Relaxed crystal structures

Li2LaP2 (I4/mmm), relaxed in r2SCAN:
{"group": "I4/mmm", "cell": {"a": 4.092, "c": 10.747}, "sites": [["La", "2a", 0, 0, 0], ["Li", "4d", 0, 0.5, 0.25], ["P", "4e", 0, 0, 0.3882]]}

NaLi2P2 (I4/mmm), relaxed in r2SCAN:
{"group": "I4/mmm", "cell": {"a": 4.088, "c": 10.285}, "sites": [["Na", "2a", 0, 0, 0], ["Li", "4d", 0, 0.5, 0.25], ["P", "4e", 0, 0, 0.396]]}

KLi2P2 (I4/mmm), relaxed in r2SCAN:
{"group": "I4/mmm", "cell": {"a": 4.437, "c": 9.879}, "sites": [["K", "2a", 0, 0, 0], ["Li", "4d", 0, 0.5, 0.25], ["P", "4e", 0, 0, 0.3908]]}

Li2YP2 (I4/mmm), relaxed in r2SCAN:
{"group": "I4/mmm", "cell": {"a": 3.892, "c": 10.843}, "sites": [["Y", "2a", 0, 0, 0], ["Li", "4d", 0, 0.5, 0.25], ["P", "4e", 0, 0, 0.3913]]}
